Relaxed point defects in NdTbCs2Te4 (Pmma)

Each is one defect in a periodic cell, named by the atoms that it adds and removes. Nearby atoms may have rearranged, and its site needn't be the most stable one. Unless it was free, the lattice is the bulk crystal's, which may come from another functional.

One Te vacancy (Cs16Nd8Tb8Te31, charge +2), relaxed in r2SCAN:
63
Lattice="0 9.2055 -7.9725 0 -9.2055 -7.9725 -17.853 0 0" pbc="T T T"
Nd -17.839 0 -15.905
Cs -13.321 -0.001 -13.328
Te -7.231 -0.001 -13.232
Te -1.58 0 -13.133
Tb -0.205 -2.611 -12.16
Tb -0.206 2.609 -12.159
Tb -8.929 -2.309 -11.969
Tb -8.929 2.306 -11.969
Te -16.136 -4.561 -10.733
Te -10.623 -4.615 -10.682
Te -10.661 -0.002 -10.682
Cs -4.498 0 -10.653
Te -16.137 4.56 -10.733
Te -10.623 4.611 -10.682
Cs -4.49 -4.596 -10.609
Cs -4.491 4.595 -10.609
Te -7.207 -2.293 -9.366
Te -1.604 -2.215 -9.427
Te -1.604 2.215 -9.427
Te -7.209 2.29 -9.366
Cs -13.331 -6.897 -9.3
Te -7.194 -6.897 -9.335
Te -1.704 -6.896 -9.324
Cs -13.265 -2.36 -9.261
Cs -13.266 2.357 -9.262
Cs -13.331 6.894 -9.3
Te -7.194 6.896 -9.335
Te -1.704 6.894 -9.324
Nd -17.818 -4.553 -8.039
Nd -8.914 -4.597 -7.966
Nd -8.927 -0.002 -7.97
Nd -17.817 4.553 -8.038
Nd -8.915 4.596 -7.966
Nd -8.924 9.205 -7.971
Nd -0.173 0 -7.657
Cs -4.578 -2.26 -6.693
Cs -4.578 2.259 -6.692
Te -10.657 -6.893 -6.604
Cs -4.509 -6.926 -6.629
Te -10.641 -2.297 -6.58
Te -16.119 -2.245 -6.612
Te -16.119 2.243 -6.611
Te -10.641 2.295 -6.58
Te -10.657 6.892 -6.604
Cs -4.509 6.924 -6.629
Te -16.122 -6.871 -6.541
Te -16.12 6.871 -6.541
Te -1.793 -4.431 -5.362
Te -1.794 4.43 -5.362
Cs -13.334 -4.573 -5.321
Te -7.209 -4.607 -5.257
Cs -13.33 -0.001 -5.282
Te -7.229 -0.001 -5.257
Cs -13.334 4.571 -5.321
Te -7.209 4.603 -5.258
Te -1.784 0 -5.124
Tb -8.914 -2.302 -3.974
Tb -8.913 2.299 -3.974
Tb -17.81 -2.269 -3.913
Tb -17.81 2.268 -3.913
Te -16.108 -0.001 -2.662
Te -10.618 -0.001 -2.701
Cs -4.537 -0.001 -2.588

One Te vacancy (Cs16Nd8Tb8Te31, charge +1, atomic moments summing to 0.3 μB), relaxed in r2SCAN:
63
Lattice="0 9.2055 -7.9725 0 -9.2055 -7.9725 -17.853 0 0" pbc="T T T"
Nd -17.836 -0.001 -15.919
Nd -8.933 -0.001 -15.942
Cs -13.403 -0.001 -13.234
Te -7.234 -0.001 -13.238
Te -1.625 -0.001 -13.184
Tb -0.099 -2.461 -12.054
Tb -0.099 2.46 -12.054
Tb -8.932 -2.306 -11.963
Tb -8.933 2.304 -11.962
Te -16.133 -4.585 -10.701
Te -10.64 -4.602 -10.678
Te -10.659 -0.001 -10.68
Cs -4.488 -0.001 -10.654
Te -16.133 4.584 -10.701
Te -10.64 4.599 -10.678
Cs -4.475 -4.601 -10.616
Cs -4.475 4.6 -10.616
Te -7.203 -2.298 -9.357
Te -1.657 -2.259 -9.389
Te -7.203 2.296 -9.357
Te -1.657 2.259 -9.389
Cs -13.353 -6.899 -9.301
Te -7.193 -6.897 -9.334
Te -1.712 -6.903 -9.344
Cs -13.359 -2.292 -9.308
Cs -13.359 2.29 -9.308
Cs -13.353 6.898 -9.301
Te -7.193 6.895 -9.334
Te -1.712 6.902 -9.345
Nd -17.833 -4.582 -8.003
Nd -8.927 -4.604 -7.965
Nd -8.932 -0.001 -7.975
Nd -17.832 4.581 -8.003
Nd -8.927 4.602 -7.966
Nd -0.066 0 -7.834
Cs -4.509 -2.284 -6.673
Cs -4.508 2.282 -6.673
Te -16.11 -6.895 -6.563
Te -10.675 -6.909 -6.59
Cs -4.483 -6.919 -6.626
Te -16.113 -2.273 -6.613
Te -10.658 -2.299 -6.595
Te -16.113 2.273 -6.613
Te -10.658 2.298 -6.595
Te -16.109 6.894 -6.563
Te -10.674 6.906 -6.59
Cs -4.483 6.917 -6.626
Cs -13.36 -4.581 -5.317
Te -7.208 -4.606 -5.262
Te -1.744 -4.544 -5.305
Cs -13.357 -0.001 -5.29
Te -7.221 -0.001 -5.259
Te -1.744 4.543 -5.305
Cs -13.36 4.579 -5.317
Te -7.207 4.603 -5.263
Te -1.733 -0.001 -5.227
Tb -17.828 -2.288 -3.951
Tb -8.922 -2.306 -3.978
Tb -17.828 2.287 -3.95
Tb -8.922 2.304 -3.978
Te -16.131 0 -2.697
Te -10.626 -0.001 -2.703
Cs -4.487 -0.001 -2.625

One Nd vacancy (Cs16Nd7Tb8Te32, charge -3), relaxed in r2SCAN:
63
Lattice="0 9.2055 -7.9725 0 -9.2055 -7.9725 -17.853 0 0" pbc="T T T"
Cs -13.528 0.001 -13.314
Te -7.217 0 -13.236
Te -1.743 -0.001 -13.088
Tb -8.935 -2.3 -11.966
Tb 0.001 -2.264 -12.02
Tb -8.935 2.299 -11.966
Tb 0 2.263 -12.021
Te -16.139 -4.625 -10.674
Te -10.635 -4.616 -10.677
Cs -4.388 -4.515 -10.684
Te -16.107 0 -10.653
Te -10.65 0 -10.681
Cs -4.388 4.515 -10.683
Te -16.139 4.626 -10.674
Te -10.635 4.616 -10.677
Cs -4.376 0.001 -10.556
Te -1.808 -6.793 -9.468
Te -1.806 6.794 -9.467
Te -7.181 -6.905 -9.355
Te -7.182 6.905 -9.355
Cs -13.594 -6.974 -9.265
Cs -13.49 -2.34 -9.32
Te -7.206 -2.303 -9.348
Te -1.715 -2.311 -9.317
Cs -13.49 2.339 -9.32
Te -7.206 2.303 -9.348
Te -1.715 2.311 -9.317
Cs -13.592 6.973 -9.265
Nd 0.001 -4.723 -7.977
Nd -8.926 -4.618 -7.976
Nd -8.926 0 -7.976
Nd 0.002 0 -7.979
Nd -8.927 4.617 -7.976
Nd 0.001 4.723 -7.977
Cs -4.258 -6.975 -6.69
Cs -4.259 6.974 -6.69
Te -10.67 -6.906 -6.598
Te -16.137 -2.311 -6.639
Te -10.645 -2.303 -6.605
Cs -4.362 -2.339 -6.635
Te -16.136 2.311 -6.639
Te -10.646 2.303 -6.604
Cs -4.361 2.34 -6.636
Te -10.669 6.906 -6.598
Te -16.044 -6.794 -6.488
Te -16.045 6.794 -6.488
Cs -13.474 0 -5.401
Te -7.217 -4.617 -5.276
Te -1.714 -4.625 -5.281
Cs -13.465 -4.516 -5.272
Te -7.201 0 -5.271
Te -1.743 0.001 -5.303
Cs -13.464 4.514 -5.271
Te -7.217 4.616 -5.276
Te -1.713 4.625 -5.281
Tb -8.916 -2.3 -3.987
Tb -8.917 2.299 -3.987
Tb 0 -2.264 -3.934
Tb 0 2.262 -3.935
Te -16.107 -0.001 -2.868
Te -10.634 0 -2.716
Cs -4.323 0 -2.641
Nd -8.925 0 -0.004

One Nd vacancy (Cs16Nd7Tb8Te32, charge -2, atomic moments summing to 0.6 μB), relaxed in r2SCAN:
63
Lattice="0 9.2055 -7.9725 0 -9.2055 -7.9725 -17.853 0 0" pbc="T T T"
Cs -13.492 0 -13.31
Te -7.222 0 -13.235
Te -1.754 0 -13.111
Tb -8.937 -2.301 -11.965
Tb -0.03 -2.252 -11.996
Tb -8.937 2.3 -11.965
Tb -0.03 2.252 -11.996
Te -16.138 -4.597 -10.693
Te -10.637 -4.622 -10.68
Cs -4.424 -4.533 -10.668
Te -16.121 0 -10.66
Te -10.648 0 -10.682
Cs -4.424 4.532 -10.667
Te -16.138 4.597 -10.693
Te -10.637 4.621 -10.68
Cs -4.42 0 -10.554
Te -7.179 -6.906 -9.353
Te -1.765 -6.833 -9.441
Te -1.765 6.833 -9.441
Te -7.179 6.906 -9.353
Cs -13.532 -6.963 -9.277
Cs -13.445 -2.329 -9.321
Te -7.211 -2.307 -9.345
Te -1.728 -2.314 -9.317
Cs -13.445 2.329 -9.321
Te -7.211 2.307 -9.344
Te -1.727 2.314 -9.317
Cs -13.532 6.964 -9.277
Nd 0.001 -4.714 -7.978
Nd -8.926 -4.621 -7.977
Nd -8.925 0 -7.976
Nd 0.001 0 -7.978
Nd -8.927 4.621 -7.977
Nd 0.001 4.714 -7.978
Cs -4.319 -6.963 -6.677
Cs -4.319 6.963 -6.677
Te -10.673 -6.907 -6.6
Te -16.124 -2.313 -6.637
Te -10.641 -2.307 -6.609
Cs -4.406 -2.329 -6.633
Te -16.124 2.313 -6.637
Te -10.641 2.306 -6.608
Cs -4.406 2.329 -6.633
Te -10.673 6.907 -6.6
Te -16.087 -6.832 -6.513
Te -16.087 6.833 -6.514
Cs -13.431 0 -5.4
Te -7.215 -4.622 -5.275
Te -1.712 -4.597 -5.263
Cs -13.428 -4.532 -5.288
Te -7.203 0 -5.269
Te -1.728 0 -5.294
Cs -13.428 4.532 -5.288
Te -7.215 4.621 -5.276
Te -1.712 4.597 -5.263
Tb -17.822 -2.253 -3.959
Tb -8.915 -2.301 -3.988
Tb -17.822 2.252 -3.959
Tb -8.914 2.3 -3.988
Te -16.099 0 -2.843
Te -10.632 0 -2.719
Cs -4.359 0 -2.645
Nd -8.926 0 -0.005

One Tb vacancy (Cs16Nd8Tb7Te32, charge -3), relaxed in r2SCAN:
63
Lattice="0 9.2055 -7.9725 0 -9.2055 -7.9725 -17.853 0 0" pbc="T T T"
Nd -17.843 0.032 -15.876
Te -1.812 -0.205 -13.368
Cs -13.548 0.044 -13.245
Te -7.206 0.002 -13.242
Tb -8.925 -2.282 -11.961
Tb 0 -2.239 -11.96
Tb -8.926 2.301 -11.961
Te -16.162 -4.614 -10.708
Te -10.615 -4.599 -10.69
Te -10.645 0.002 -10.679
Cs -4.304 0.045 -10.676
Te -10.646 4.6 -10.679
Cs -4.304 4.56 -10.675
Cs -4.373 -4.573 -10.629
Te -16.04 -0.203 -10.554
Te -16.04 4.808 -10.555
Cs -13.454 -6.903 -9.448
Te -7.173 -6.904 -9.352
Te -1.758 -6.903 -9.358
Te -7.194 -2.287 -9.359
Te -1.74 -2.301 -9.36
Cs -13.581 2.302 -9.363
Te -7.195 6.889 -9.359
Te -1.74 6.905 -9.36
Te -7.194 2.301 -9.342
Cs -13.465 -2.432 -9.244
Cs -13.466 7.036 -9.243
Te -1.862 2.302 -9.103
Nd -8.912 -9.202 -7.969
Nd -8.913 -4.607 -7.97
Nd -8.939 0.003 -7.979
Nd -0.009 0.031 -8.045
Nd -8.939 4.598 -7.979
Nd -0.011 4.573 -8.045
Nd -17.842 -4.632 -7.903
Te -15.991 -6.903 -6.844
Cs -4.386 -2.17 -6.705
Cs -4.387 6.771 -6.707
Te -10.658 -6.904 -6.607
Cs -4.272 -6.904 -6.586
Te -16.112 -2.3 -6.589
Te -10.657 -2.317 -6.59
Te -16.095 2.302 -6.591
Te -10.679 2.301 -6.597
Te -16.113 6.905 -6.589
Te -10.656 6.918 -6.59
Cs -4.399 2.3 -6.5
Te -1.812 -4.398 -5.394
Cs -13.547 -4.646 -5.274
Te -7.206 -4.606 -5.27
Cs -13.479 -0.029 -5.321
Te -7.238 -0.004 -5.263
Cs -13.479 4.633 -5.321
Te -7.236 4.607 -5.26
Te -1.69 0.013 -5.244
Te -1.69 4.591 -5.241
Tb 0.001 -2.361 -3.988
Tb -8.926 -2.321 -3.988
Tb -8.926 2.301 -3.988
Tb 0 2.302 -3.988
Te -16.161 0.013 -2.732
Te -10.614 -0.004 -2.713
Cs -4.374 -0.029 -2.656

One Tb vacancy (Cs16Nd8Tb7Te32, charge -2, atomic moments summing to 0.6 μB), relaxed in r2SCAN:
63
Lattice="0 9.2055 -7.9725 0 -9.2055 -7.9725 -17.853 0 0" pbc="T T T"
Nd -17.82 0.042 -15.894
Te -1.77 -0.175 -13.327
Cs -13.502 0.035 -13.256
Te -7.205 0.004 -13.241
Tb -8.927 -2.277 -11.961
Tb 0.001 -2.259 -11.961
Tb -8.926 2.303 -11.961
Te -16.149 -4.619 -10.708
Te -10.608 -4.596 -10.695
Te -10.648 0.005 -10.68
Cs -4.35 0.035 -10.666
Te -10.651 4.6 -10.681
Cs -4.349 4.567 -10.665
Cs -4.41 -4.58 -10.628
Te -16.083 -0.173 -10.594
Te -16.087 4.776 -10.593
Cs -13.405 -6.903 -9.439
Te -1.751 -6.902 -9.351
Te -7.197 -2.285 -9.359
Cs -13.531 2.301 -9.362
Te -7.196 6.886 -9.358
Te -7.173 -6.904 -9.35
Cs -13.418 -2.416 -9.262
Te -1.741 -2.325 -9.342
Te -7.196 2.301 -9.338
Te -1.743 6.927 -9.344
Cs -13.419 7.018 -9.26
Te -1.865 2.301 -9.134
Nd -8.91 -9.202 -7.969
Nd -8.911 -4.606 -7.972
Nd -8.942 0.003 -7.98
Nd -0.032 0.042 -8.026
Nd -8.941 4.599 -7.978
Nd -0.035 4.562 -8.025
Nd -17.817 -4.644 -7.924
Te -15.988 -6.904 -6.813
Cs -4.434 -2.187 -6.689
Cs -4.434 6.789 -6.688
Te -10.655 -6.903 -6.61
Cs -4.321 -6.904 -6.587
Te -16.109 -2.279 -6.606
Te -10.656 -2.32 -6.591
Te -16.101 2.303 -6.597
Te -10.678 2.302 -6.6
Te -16.111 6.88 -6.607
Te -10.655 6.92 -6.591
Cs -4.447 2.302 -6.51
Te -1.766 -4.43 -5.355
Cs -13.503 -4.638 -5.284
Te -7.2 -4.606 -5.269
Cs -13.441 -0.022 -5.32
Te -7.247 -0.004 -5.261
Cs -13.442 4.626 -5.321
Te -7.244 4.611 -5.254
Te -1.704 0.015 -5.247
Te -1.704 4.587 -5.24
Tb -8.926 -2.324 -3.988
Tb 0.001 -2.342 -3.988
Tb -8.926 2.302 -3.988
Tb 0 2.3 -3.988
Te -16.148 0.016 -2.73
Te -10.605 -0.004 -2.714
Cs -4.41 -0.021 -2.656

One interstitial Te atom (Cs16Nd8Tb8Te33, charge -2), relaxed in r2SCAN:
65
Lattice="0 9.2055 -7.9725 0 -9.2055 -7.9725 -17.853 0 0" pbc="T T T"
Nd -8.373 -0.002 -15.929
Nd -0.09 -0.002 -15.937
Te -5.302 -0.022 -15.828
Cs -13.344 0.002 -13.329
Te -1.688 -0.008 -13.195
Te -7.363 0.007 -12.876
Tb -17.829 -2.303 -11.959
Tb -17.835 2.294 -11.962
Tb -9.032 -2.29 -11.939
Tb -9.039 2.298 -11.942
Te -16.077 -4.595 -10.673
Te -10.796 -4.577 -10.686
Cs -4.489 -4.574 -10.667
Te -16.11 -0.002 -10.705
Cs -4.496 0.005 -10.67
Te -16.081 4.588 -10.68
Te -10.806 4.58 -10.69
Cs -4.495 4.593 -10.664
Te -10.788 0.001 -10.639
Te -7.293 -6.628 -9.558
Te -7.311 6.63 -9.566
Te -1.697 -6.867 -9.383
Te -1.701 6.867 -9.383
Cs -13.335 -6.928 -9.262
Cs -13.411 -2.285 -9.301
Te -7.239 -2.29 -9.319
Te -1.724 -2.303 -9.337
Cs -13.411 2.284 -9.3
Te -7.247 2.299 -9.322
Te -1.725 2.304 -9.337
Cs -13.335 6.928 -9.259
Nd -17.811 -4.604 -7.986
Nd -9.017 -4.607 -7.999
Nd -17.792 -0.001 -7.997
Nd -9.024 0.004 -7.998
Nd -17.81 4.604 -7.989
Nd -9.023 4.613 -8.002
Te -10.593 -6.993 -6.642
Te -16.132 -6.934 -6.606
Te -16.061 -2.297 -6.604
Te -10.783 -2.295 -6.637
Cs -4.547 -2.268 -6.62
Te -16.058 2.294 -6.606
Te -10.78 2.298 -6.632
Cs -4.547 2.268 -6.636
Te -16.129 6.929 -6.605
Te -10.591 6.998 -6.635
Cs -4.407 -6.374 -6.489
Cs -4.378 6.364 -6.458
Cs -13.361 -4.684 -5.38
Cs -13.358 4.685 -5.376
Te -7.349 -4.574 -5.269
Te -7.367 0.002 -5.32
Te -1.581 -0.002 -5.318
Te -7.346 4.58 -5.272
Te -1.583 -4.52 -5.227
Cs -13.354 -0.002 -5.229
Te -1.573 4.503 -5.225
Tb -17.762 -2.279 -3.957
Tb -9.075 -2.312 -3.996
Tb -17.752 2.27 -3.956
Tb -9.067 2.318 -3.993
Cs -4.45 0.056 -3.095
Te -16.087 -0.006 -2.638
Te -10.596 0.002 -2.609

One interstitial Te atom (Cs16Nd8Tb8Te33, charge -1, atomic moments summing to 0.6 μB), relaxed in r2SCAN:
65
Lattice="0 9.2055 -7.9725 0 -9.2055 -7.9725 -17.853 0 0" pbc="T T T"
Nd -8.538 0.001 -15.835
Te -5.492 -0.006 -14.89
Cs -13.361 0.001 -13.289
Te -1.622 0.001 -13.262
Te -7.626 0.003 -12.773
Tb -17.827 -2.281 -11.979
Tb -17.827 2.282 -11.978
Tb -9.101 -2.443 -11.888
Tb -9.102 2.448 -11.888
Cs -4.494 0 -10.944
Cs -4.476 -4.519 -10.804
Cs -4.476 4.52 -10.806
Te -16.082 -4.591 -10.695
Te -16.125 0 -10.666
Te -16.083 4.592 -10.694
Te -10.783 -4.678 -10.643
Te -10.752 0.002 -10.609
Te -10.783 4.681 -10.642
Te -7.248 -6.749 -9.501
Te -7.251 6.75 -9.502
Te -1.656 -6.879 -9.421
Te -1.745 -2.304 -9.36
Te -1.746 2.307 -9.36
Te -1.654 6.88 -9.421
Cs -13.38 -6.962 -9.253
Cs -13.396 -2.292 -9.303
Te -7.216 -2.328 -9.326
Cs -13.396 2.293 -9.302
Te -7.216 2.329 -9.326
Cs -13.38 6.964 -9.253
Nd -17.793 -4.587 -8.008
Nd -8.99 -4.61 -7.974
Nd -8.957 0.001 -7.995
Nd -0.004 0.001 -7.982
Nd -17.793 4.589 -8.007
Nd -8.991 4.612 -7.974
Cs -4.382 -5.988 -7.09
Cs -4.381 5.978 -7.098
Te -16.103 -6.904 -6.613
Te -10.635 -6.945 -6.61
Te -16.076 -2.277 -6.626
Te -10.718 -2.287 -6.627
Cs -4.49 -2.162 -6.625
Cs -4.489 2.161 -6.625
Te -16.076 2.279 -6.626
Te -10.717 2.288 -6.627
Te -16.101 6.907 -6.613
Te -10.634 6.948 -6.61
Cs -13.372 -4.622 -5.366
Cs -13.375 4.624 -5.366
Te -7.319 -4.583 -5.264
Te -1.593 -4.547 -5.263
Cs -13.339 0.001 -5.258
Te -7.267 0.001 -5.262
Te -1.595 4.548 -5.264
Te -7.32 4.585 -5.263
Te -1.668 0 -5.248
Tb -17.765 -2.284 -3.996
Tb -9.016 -2.262 -3.997
Tb -17.766 2.286 -3.997
Tb -9.016 2.264 -3.995
Te -16.087 0.001 -2.694
Te -10.591 0.001 -2.605
Cs -4.492 0.001 -2.565
Nd -0.012 0.001 -0.005

One interstitial Nd atom (Cs16Nd9Tb8Te32, charge +3), loosely relaxed in r2SCAN:
65
Lattice="0 9.2055 -7.9725 0 -9.2055 -7.9725 -17.853 0 0" pbc="T T T"
Te -7.25 0.056 -13.322
Te -1.71 0.078 -13.195
Cs -13.169 -0.145 -12.598
Tb -8.838 -2.23 -11.969
Tb -0.01 -2.166 -11.862
Tb -8.827 2.243 -11.828
Tb -0.022 2.324 -11.83
Te -10.551 -4.443 -10.782
Te -16.13 -4.422 -10.684
Te -10.559 4.478 -10.707
Te -16.112 4.58 -10.663
Cs -4.515 -4.572 -10.633
Cs -4.527 0.006 -10.617
Te -16.168 0.071 -10.568
Cs -4.524 4.643 -10.642
Te -10.476 -0.003 -10.521
Cs -13.178 -6.447 -9.98
Cs -13.153 6.493 -9.59
Te -1.685 -6.784 -9.353
Te -7.296 -6.892 -9.314
Te -7.209 -2.347 -9.3
Te -1.724 -2.219 -9.303
Te -7.15 2.311 -9.288
Te -1.734 2.366 -9.278
Te -7.255 6.927 -9.332
Te -1.697 6.914 -9.337
Cs -13.323 -2.274 -9.156
Cs -13.311 2.273 -9.222
Nd -0.219 -9.143 -7.964
Nd -9.037 -4.612 -7.997
Nd -17.827 -4.474 -7.985
Nd -17.806 4.628 -7.973
Nd -14.153 -8.964 -7.883
Nd -0.002 0.069 -7.85
Nd -8.928 4.617 -7.943
Nd -8.841 -0.015 -7.842
Te -11.21 -7.116 -6.894
Te -15.905 7.181 -6.686
Te -15.984 -6.952 -6.639
Cs -4.538 -6.832 -6.65
Te -10.655 -2.302 -6.56
Cs -4.503 -2.269 -6.567
Te -10.643 2.311 -6.565
Cs -4.469 2.322 -6.559
Te -10.772 6.949 -6.637
Cs -4.535 6.917 -6.64
Te -16.091 -2.256 -6.531
Te -16.071 2.381 -6.538
Cs -13.337 4.692 -5.423
Te -7.326 -4.659 -5.304
Cs -13.343 -4.615 -5.326
Te -1.629 -4.592 -5.255
Cs -13.335 0.012 -5.345
Te -7.218 4.629 -5.271
Te -1.62 4.736 -5.261
Te -7.201 0.003 -5.147
Te -1.605 0.064 -5.101
Tb -17.821 -2.343 -3.97
Tb -8.934 -2.335 -3.968
Tb -8.924 2.332 -3.986
Tb -17.814 2.476 -3.983
Te -10.753 -0.023 -2.726
Cs -4.52 0.043 -2.574
Te -15.921 0.092 -2.463
Nd -9.053 0.004 -0.049

One interstitial Nd atom (Cs16Nd9Tb8Te32, charge +2, atomic moments summing to 0.6 μB), relaxed in r2SCAN:
65
Lattice="0 9.2055 -7.9725 0 -9.2055 -7.9725 -17.853 0 0" pbc="T T T"
Te -7.169 0.028 -13.269
Te -1.75 0.042 -13.129
Cs -13.136 0.026 -12.903
Tb -8.844 -2.243 -11.963
Tb -8.848 2.294 -11.966
Tb -0.026 -2.228 -11.833
Tb -0.024 2.316 -11.831
Te -16.121 -4.531 -10.655
Te -10.548 -4.493 -10.711
Te -10.553 4.542 -10.711
Te -16.114 4.616 -10.656
Cs -4.495 -4.524 -10.647
Te -16.123 0.043 -10.634
Te -10.526 0.026 -10.602
Cs -4.512 0.034 -10.585
Cs -4.494 4.591 -10.644
Cs -13.097 -6.552 -9.508
Cs -13.095 6.611 -9.496
Te -1.771 -6.783 -9.371
Te -1.772 6.868 -9.37
Te -7.188 -6.871 -9.345
Te -7.163 -2.272 -9.321
Te -1.736 -2.223 -9.287
Te -7.167 2.322 -9.325
Te -1.736 2.312 -9.286
Te -7.186 6.921 -9.347
Cs -13.331 -2.239 -9.242
Cs -13.33 2.303 -9.242
Nd -14.866 -9.166 -7.982
Nd -8.908 -9.182 -7.986
Nd -8.889 -4.566 -7.958
Nd -0.017 -4.497 -7.989
Nd -8.888 4.613 -7.959
Nd -0.014 4.587 -7.991
Nd -0.357 -9.161 -7.945
Nd -17.806 0.045 -7.88
Nd -8.869 0.024 -7.906
Te -16.114 -6.86 -6.558
Te -10.662 -6.894 -6.604
Cs -4.498 -6.853 -6.64
Te -10.639 -2.281 -6.572
Cs -4.464 -2.264 -6.585
Te -10.639 2.331 -6.57
Cs -4.462 2.327 -6.589
Te -16.11 6.942 -6.554
Te -10.656 6.944 -6.6
Cs -4.497 6.919 -6.642
Te -16.089 -2.287 -6.545
Te -16.087 2.375 -6.545
Cs -13.335 -4.596 -5.31
Te -7.192 -4.581 -5.264
Te -1.679 -4.625 -5.257
Cs -13.344 0.032 -5.309
Te -7.193 4.633 -5.264
Cs -13.333 4.661 -5.309
Te -1.682 4.707 -5.263
Te -7.189 0.023 -5.216
Te -1.653 0.045 -5.194
Tb -0.031 -2.359 -4.004
Tb -8.89 -2.293 -3.984
Tb -8.888 2.338 -3.985
Tb -0.031 2.449 -4.006
Te -16.14 0.044 -2.709
Te -10.633 0.024 -2.706
Cs -4.484 0.033 -2.644

One interstitial Tb atom (Cs16Nd8Tb9Te32, charge +3), loosely relaxed in r2SCAN:
65
Lattice="0 9.2055 -7.9725 0 -9.2055 -7.9725 -17.853 0 0" pbc="T T T"
Te -7.296 0.129 -13.344
Te -1.757 0.111 -13.113
Cs -13.213 -0.614 -12.522
Tb -8.782 -2.217 -11.99
Tb -0.009 -2.133 -11.828
Tb -0.045 2.387 -11.758
Tb -8.649 2.277 -11.619
Te -10.505 -4.437 -10.733
Te -10.521 4.493 -10.699
Cs -4.458 -4.527 -10.629
Te -16.13 -4.414 -10.648
Te -16.154 0.113 -10.552
Cs -4.453 0.098 -10.626
Te -16.07 4.654 -10.631
Cs -4.483 4.65 -10.632
Te -10.432 0.05 -10.535
Cs -13.074 6.75 -9.495
Te -1.772 -6.723 -9.365
Te -7.284 -6.915 -9.27
Te -7.063 -2.208 -9.328
Te -1.742 -2.151 -9.28
Cs -13.307 2.307 -9.265
Te -7.211 6.93 -9.319
Te -1.757 6.884 -9.327
Te -1.721 2.394 -9.2
Cs -13.326 -2.355 -9.109
Te -7.02 2.296 -9.149
Nd -8.765 -4.405 -8.125
Nd -0.045 -4.427 -7.973
Nd -0.453 -9.115 -7.936
Nd -8.856 4.604 -7.903
Nd -17.791 4.652 -7.948
Tb -14.649 -8.792 -7.819
Nd -8.859 0.022 -7.8
Nd -17.814 0.083 -7.825
Te -11.929 -7.747 -7.328
Te -16.063 7.216 -6.656
Cs -4.492 -6.826 -6.649
Te -10.584 -2.378 -6.581
Te -10.572 6.82 -6.552
Cs -4.509 6.971 -6.605
Te -16.303 -6.843 -6.526
Te -16.104 -2.283 -6.5
Cs -4.412 -2.252 -6.544
Te -10.645 2.316 -6.525
Cs -4.347 2.346 -6.466
Te -16.047 2.388 -6.493
Cs -13.388 4.767 -5.533
Cs -13.289 -4.83 -5.382
Cs -13.345 -0.115 -5.404
Te -7.256 -4.705 -5.318
Te -1.679 -4.549 -5.21
Te -7.118 0.007 -5.196
Te -7.125 4.628 -5.247
Te -1.614 4.784 -5.243
Te -1.592 0.083 -5.098
Tb -8.819 -2.369 -3.996
Tb -8.834 2.335 -3.983
Tb -17.837 2.507 -3.962
Tb -17.843 -2.325 -3.943
Te -10.534 -0.065 -2.922
Cs -4.49 0.06 -2.573
Cs -13.193 2.523 -2.645
Te -16.096 0.117 -2.465
Nd -9.1 -0.05 -0.109

One interstitial Tb atom (Cs16Nd8Tb9Te32, charge +2, atomic moments summing to 0.6 μB), loosely relaxed in r2SCAN:
65
Lattice="0 9.2055 -7.9725 0 -9.2055 -7.9725 -17.853 0 0" pbc="T T T"
Te -7.295 0.127 -13.344
Te -1.77 0.102 -13.094
Cs -13.215 -0.593 -12.553
Tb -8.784 -2.214 -11.989
Tb -0.013 -2.133 -11.852
Tb -0.052 2.376 -11.787
Tb -8.656 2.278 -11.627
Te -16.132 -4.421 -10.651
Te -10.508 -4.44 -10.737
Te -10.521 4.503 -10.699
Cs -4.44 -4.516 -10.629
Cs -4.443 0.096 -10.597
Te -16.074 4.652 -10.626
Cs -4.463 4.654 -10.626
Te -16.161 0.107 -10.547
Te -10.439 0.052 -10.53
Cs -13.096 6.762 -9.488
Te -1.78 -6.72 -9.381
Te -7.281 -6.915 -9.27
Te -7.071 -2.212 -9.322
Te -1.73 -2.163 -9.278
Cs -13.326 2.314 -9.261
Te -7.217 6.947 -9.313
Te -1.754 6.891 -9.328
Te -7.027 2.298 -9.153
Te -1.712 2.388 -9.203
Cs -13.346 -2.353 -9.11
Nd -8.777 -4.413 -8.12
Nd -0.045 -4.467 -7.969
Nd -17.8 4.683 -7.956
Nd -0.315 -9.085 -7.916
Nd -8.85 4.616 -7.905
Tb -14.751 -8.82 -7.841
Nd -8.859 0.025 -7.796
Nd -17.816 0.076 -7.826
Te -11.961 -7.755 -7.334
Cs -4.45 -6.85 -6.659
Te -10.592 -2.372 -6.581
Cs -4.461 6.996 -6.623
Te -16.05 7.147 -6.623
Te -16.285 -6.788 -6.483
Te -16.114 -2.289 -6.507
Cs -4.396 -2.251 -6.541
Te -10.644 2.324 -6.528
Te -16.057 2.389 -6.503
Cs -4.336 2.353 -6.468
Te -10.576 6.813 -6.546
Cs -13.406 4.758 -5.513
Cs -13.305 -4.837 -5.397
Cs -13.367 -0.11 -5.408
Te -7.247 -4.705 -5.319
Te -1.687 -4.539 -5.203
Te -7.104 0.014 -5.193
Te -7.118 4.635 -5.248
Te -1.616 4.763 -5.236
Te -1.609 0.077 -5.117
Tb -8.813 -2.363 -3.995
Tb -8.83 2.337 -3.983
Tb -17.841 -2.31 -3.918
Tb -17.837 2.483 -3.947
Te -10.538 -0.066 -2.935
Te -16.072 0.094 -2.559
Cs -4.45 0.059 -2.552
Cs -13.205 2.514 -2.618
Nd -9.143 -0.022 -0.097
